Relaxed surfaces of Cs3GeSe3 (C2/c)

Miller indices refer to the conventional cell with roughly a = 16.3 Å, b = 13.5 Å, c = 9.6 Å, beta = 96.7°. A slab's termination, or an adsorbate's site, needn't be the most stable one. Unless it was free, the lattice is the bulk crystal's, which may come from another functional.

A (010) slab with CO added as an adsorbate (CCs24Ge8OSe24), relaxed in r2SCAN+rVV10 with the first 28 atoms held:
58
Lattice="9.5506 0 0 1.9747 16.1296 0 0 0 28.9453" pbc="T T F"
Cs 2.853 4.567 6.847
Cs 3.897 11.562 6.847
Se 5.212 2.042 7.548
Se 11.088 14.087 7.548
Cs 8.15 8.065 7.633
Cs 2.388 0 8.141
Se 4.898 6.772 8.434
Se 1.852 9.358 8.434
Cs 8.406 1.583 9.073
Cs 7.894 14.546 9.073
Ge 4.743 2.908 9.709
Se 8.192 5.116 9.66
Se 8.108 11.014 9.66
Ge 2.007 13.222 9.709
Se 2.354 3.048 10.003
Ge 5.832 5.223 9.95
Ge 10.469 10.907 9.95
Se 4.396 13.081 10.003
Cs 1.997 6.547 10.725
Cs 4.753 9.582 10.725
Se 5.584 1.401 11.339
Se 10.716 14.728 11.339
Cs 8.15 8.065 11.943
Cs 2.388 0 12.226
Se 5.335 6.009 12.164
Se 1.415 10.12 12.164
Cs 8.154 3.514 12.853
Cs 8.147 12.616 12.853
Cs 3.374 3.51 13.578
Cs 3.37 12.612 13.597
Cs 7.162 0 14.224
Se 10.108 6.022 14.259
Se 6.198 10.124 14.288
Cs 3.378 8.073 14.506
Se 0.811 1.395 15.116
Se 5.942 14.72 15.103
Cs 6.77 6.545 15.714
Cs 9.537 9.594 15.725
Se 7.133 3.052 16.446
Se 9.182 13.091 16.447
Ge 1.06 5.223 16.462
Ge 5.705 10.905 16.505
Ge 9.52 2.922 16.728
Ge 6.792 13.227 16.741
Se 3.416 5.114 16.759
Se 3.345 11.007 16.799
Cs 3.647 1.583 17.368
Cs 3.132 14.539 17.379
Se 9.676 6.759 17.993
Se 6.639 9.352 18.016
Cs 7.199 0.016 18.325
Cs 3.391 8.026 18.842
Se 0.461 2.109 18.902
Se 6.328 14.111 18.895
Cs 7.595 4.6 19.635
Cs 8.661 11.574 19.616
C 1.213 5.041 20.597
O 2.339 5.186 20.624
